Relaxed structures from a DFT study of an adlayer of CHC on Si-terminated IrSi(011) (axes b < a < c)

They can include metastable forms and reference structures, such as a clean host or a free molecule. Learned potentials proposed many of the starting structures, and made any amorphous part.

A slab (48 Ir and 48 Si atoms), relaxed in rev-vdW-DF2 with the first 48 atoms held:
96
Lattice="13.176 0 0 -5.5698 11.9409 0 0 0 25" pbc="T T F"
Si 6.923 2.416 6
Si -0.296 2.818 6
Si 2.237 5.401 6
Si 8.194 5.803 6
Si -2.449 8.386 6
Si 3.507 8.788 6
Si 6.04 11.371 6
Si -1.179 11.774 6
Ir 0.398 0.6 6.788
Ir 4.62 2.107 6.788
Ir 8.888 3.585 6.788
Ir -0.066 5.092 6.788
Ir 4.201 6.571 6.788
Ir 8.423 8.078 6.788
Ir -0.485 9.556 6.788
Ir 3.737 11.063 6.788
Ir 6.696 0.194 7.05
Ir 10.963 1.672 7.05
Ir 2.009 3.179 7.05
Ir 6.277 4.657 7.05
Ir -2.677 6.164 7.05
Ir 1.59 7.643 7.05
Ir 5.812 9.15 7.05
Ir -3.096 10.628 7.05
Si 2.703 0.961 7.837
Si 8.66 1.364 7.837
Si 11.193 3.947 7.837
Si 3.973 4.349 7.837
Si 6.506 6.932 7.837
Si -0.713 7.334 7.837
Si 1.82 9.917 7.837
Si 7.777 10.319 7.837
Si 12.434 0.724 8.916
Si 5.215 1.126 8.916
Si 7.747 3.709 8.916
Si 0.528 4.111 8.916
Si 3.061 6.694 8.916
Si 9.018 7.096 8.916
Si -1.625 9.68 8.916
Si 4.331 10.082 8.916
Ir 10.131 0.415 9.704
Ir 1.222 1.894 9.704
Ir 5.444 3.401 9.704
Ir 9.712 4.879 9.704
Ir 0.758 6.386 9.704
Ir 5.025 7.864 9.704
Ir -3.929 9.371 9.704
Ir 0.339 10.849 9.704
Ir 7.525 1.505 9.912
Ir -1.375 2.979 9.912
Ir 2.839 4.49 9.912
Ir 7.115 5.964 9.911
Ir -1.848 7.475 9.911
Ir 2.428 8.949 9.911
Ir 6.642 10.46 9.912
Ir -2.259 11.934 9.912
Si 3.515 2.274 10.748
Si 9.507 2.655 10.748
Si -1.172 5.26 10.749
Si 4.821 5.64 10.748
Si 7.318 8.245 10.749
Si 0.134 8.625 10.748
Si 2.632 11.23 10.748
Si -4.553 11.61 10.748
Si 0.126 2.167 11.884
Si 6.157 2.522 11.884
Si 8.615 5.152 11.884
Si 1.47 5.507 11.883
Si 3.929 8.138 11.884
Si -3.216 8.492 11.884
Si -0.758 11.122 11.883
Si 5.273 11.477 11.883
Ir 6.866 0.31 12.598
Ir 10.997 1.875 12.597
Ir 2.18 3.295 12.598
Ir 6.31 4.86 12.596
Ir -2.507 6.28 12.599
Ir 1.624 7.845 12.596
Ir 5.982 9.265 12.599
Ir -3.062 10.831 12.597
Ir 4.217 1.37 12.814
Ir 8.393 2.909 12.813
Ir -0.469 4.356 12.814
Ir 3.705 5.894 12.813
Ir 8.021 7.341 12.814
Ir -0.981 8.879 12.814
Ir 3.334 10.327 12.814
Ir 7.509 11.864 12.814
Si 9.117 0.67 13.417
Si 1.881 1.082 13.418
Si 4.431 3.655 13.418
Si 10.371 4.067 13.418
Si -0.256 6.64 13.418
Si 5.684 7.052 13.417
Si 8.234 9.625 13.417
Si 0.998 10.038 13.417
